Relaxed structures: amorphous Ga51Si30W19 oxide

A learned potential made each cell by melting and quenching, and DFT then relaxed it at 0 K.

A cell of the glass, with its volume free (Ga18O68Si10W7), relaxed in r2SCAN+rVV10:
103
Lattice="11.5524 0 0 0 11.5524 0 0 0 11.5524" pbc="T T T"
Ga 3.425 5.986 0.13
O 4.907 5.101 0.721
O 8.905 10.129 0.808
O 10.839 0.581 0.924
O 4.774 9.8 0.981
Ga 1.057 0.834 1.221
O 8.038 1.186 1.25
Ga 0.426 7.027 1.211
W 7.932 8.738 1.291
O 2.225 6.541 1.45
O 9.063 7.379 1.373
O 7.256 5.279 1.55
Ga 9.101 5.443 1.649
O 0.215 8.6 2.064
O 2.397 11.081 2.056
O 9.304 3.633 2.347
O 10.928 5.813 2.302
W 4.117 10.793 2.31
Ga 5.686 5.593 2.497
O 5.043 0.789 2.606
O 1.216 1.849 2.697
W 8.685 2.039 2.74
O 4.561 7.101 2.761
O 6.962 8.972 2.791
Ga 2.832 6.666 3.207
O 5.051 4.131 3.425
O 7.18 2.254 3.638
Si 0.597 8.618 3.645
Ga 5.248 2.243 3.747
O 4.377 9.766 3.717
O 9.836 1.29 3.859
Si 10.596 6.11 3.904
O 8.979 6.187 3.859
O 2.101 8.125 3.928
O 6.548 6.536 4.004
Ga 5.541 8.216 3.954
Si 1.892 1.767 4.136
O 2.621 5.044 4.082
O 3.364 2.425 4.193
O 0.314 10.027 4.328
O 11.164 7.52 4.399
O 2.043 0.312 4.847
O 10.991 4.901 4.864
Si 7.784 6.279 4.999
O 0.858 2.684 5.08
W 4.177 4.204 5.246
Ga 1.206 4.573 5.266
Ga 10.751 1.817 5.522
O 5.358 2.897 5.624
Si 0.915 10.909 5.553
O 7.782 4.937 5.849
O 4.804 5.701 5.809
O 5.51 8.534 5.757
O 7.937 7.562 6.007
O 11.287 0.249 6.144
O 1.383 6.231 6.27
O 9.618 2.665 6.536
O 2.722 4.03 6.485
Si 6.753 8.431 6.736
Ga 9.147 4.315 6.837
O 1.444 10.026 6.798
O 7.352 9.92 7.072
Ga 0.011 6.857 7.373
Ga 2.622 5.635 7.555
O 10.26 5.589 7.648
O 11.066 8.544 7.754
O 9.335 0.108 7.863
O 6.409 7.781 8.245
O 4.15 5.504 8.408
W 7.927 10.967 8.497
O 6.44 0.571 8.61
W 0.637 9.843 8.569
O 1.26 6.192 8.74
O 8.522 4.135 8.757
O 1.466 0.004 8.911
Ga 5.162 6.665 9.22
O 1.789 8.798 9.273
O 3.881 0.873 9.546
O 8.297 9.547 9.549
O 9.237 6.938 9.615
Si 5.298 0.15 9.737
W 9.629 5.166 9.657
O 5.235 10.085 9.667
O 11.326 4.384 9.798
Ga 7.623 7.78 9.761
O 10.974 10.25 9.941
O 6.666 6.014 10.101
Si 2.447 0.331 10.168
Si 0.947 5.492 10.18
O 8.501 0.58 10.368
O 4.104 7.45 10.616
O 2.294 4.899 10.766
Ga 4.034 9.292 10.812
O 2.723 10.505 10.987
O 7.114 2.996 11.095
O 0.106 6.561 11.064
O 5.993 0.619 11.155
O 1.863 1.373 11.241
Ga 10.02 11.212 11.178
Si 7.393 1.433 11.278
Ga 6.575 4.713 11.433
O 9.182 4.894 11.387
O 6.894 8.301 11.461

A cell of the glass, with its volume free (Ga18O68Si10W7), relaxed in r2SCAN+rVV10:
103
Lattice="11.4487 0 0 0 11.4487 0 0 0 11.4487" pbc="T T T"
O 6.941 4.677 0.15
O 7.4 10.835 0.264
O 0.597 9.494 0.368
Ga 0.421 11.284 0.366
O 5.222 0.832 0.452
O 2.021 1.002 0.516
O 11.035 1.882 0.527
Ga 1.288 2.721 0.474
O 11.199 6.956 0.545
Ga 9.654 6.185 1.097
Ga 3.62 0.44 1.198
O 2.307 7.682 1.162
Si 0.699 8.117 1.164
W 4.053 8.375 1.226
Ga 7.675 8.936 1.316
W 6.831 0.86 1.393
O 3.499 10.102 1.411
O 7.872 6.927 1.572
O 8.626 1.19 1.701
Si 7.055 4.042 1.652
O 3.617 4.89 1.672
O 6.382 2.623 1.857
O 5.08 6.891 1.86
O 8.656 4.047 1.96
O 5.942 9.143 2.04
O 1.573 3.226 2.236
O 11.2 11.386 2.222
Ga 10.318 1.562 2.306
Si 6.518 6.551 2.496
O 0.168 8.362 2.734
O 8.924 9.263 2.669
O 6.416 4.982 2.776
O 6.44 0.1 2.889
O 10.24 5.722 2.89
O 3.683 1.081 2.974
W 2.564 4.546 2.962
Ga 10.627 9.929 3.194
O 10.589 3.02 3.301
Si 9.58 4.265 3.323
O 1.541 5.981 3.283
O 3.741 8.519 3.6
O 6.776 7.319 3.921
Ga 5.585 8.915 3.97
Ga 11.414 6.8 4.107
Ga 8.359 8.378 4.238
O 3.552 4.058 4.438
O 8.182 1.346 4.648
O 8.688 4.414 4.636
W 3.419 0.71 4.701
O 1.72 1.655 4.687
O 7.139 9.665 4.693
Ga 6.937 0.019 4.922
O 9.901 7.727 4.898
O 10.36 10.488 4.945
O 2.625 10.571 4.955
O 5.11 0.099 5.084
O 5.933 3.225 5.155
O 0.972 8.315 5.183
Ga 7.689 3.065 5.301
W 2.81 8.476 5.275
O 0.028 5.659 5.587
O 3.189 6.75 5.602
Si 4.468 3.483 5.72
O 4.788 8.963 5.733
O 10.767 1.877 5.771
O 3.79 2.026 6.037
Si 0.864 2.079 5.987
Ga 10.675 9.035 6.077
Ga 9.303 0.913 6.197
O 1.179 3.536 6.593
O 7.828 11.222 6.682
O 8.441 2.552 6.929
Si 0.578 5.029 6.932
O 4.386 4.457 6.974
O 2.877 8.948 7.058
O 1.371 0.973 7.177
O 9.228 8.982 7.224
Ga 3.419 5.921 7.316
O 6.625 8.956 7.549
O 0.391 9.612 7.529
Si 7.98 9.875 7.626
W 4.768 8.855 7.686
O 1.69 5.798 7.809
O 10.181 0.341 7.932
Ga 9.275 3.653 8.048
O 10.777 4.867 8.078
W 0.389 11.262 8.181
O 4.43 7.17 8.274
O 4.478 10.125 8.792
O 7.98 4.509 9.019
O 8.029 10.425 9.152
O 10.364 2.745 9.344
Ga 11.136 4.403 9.935
O 0.825 11.418 9.883
Si 8.094 4.165 10.568
Si 8.553 10.286 10.649
Ga 9.68 1.671 10.686
O 1.216 4.097 10.782
O 9.841 11.284 10.845
O 8.1 2.545 10.884
O 9.567 4.934 11.047
O 4.58 8.33 11.062
O 8.696 8.792 11.224
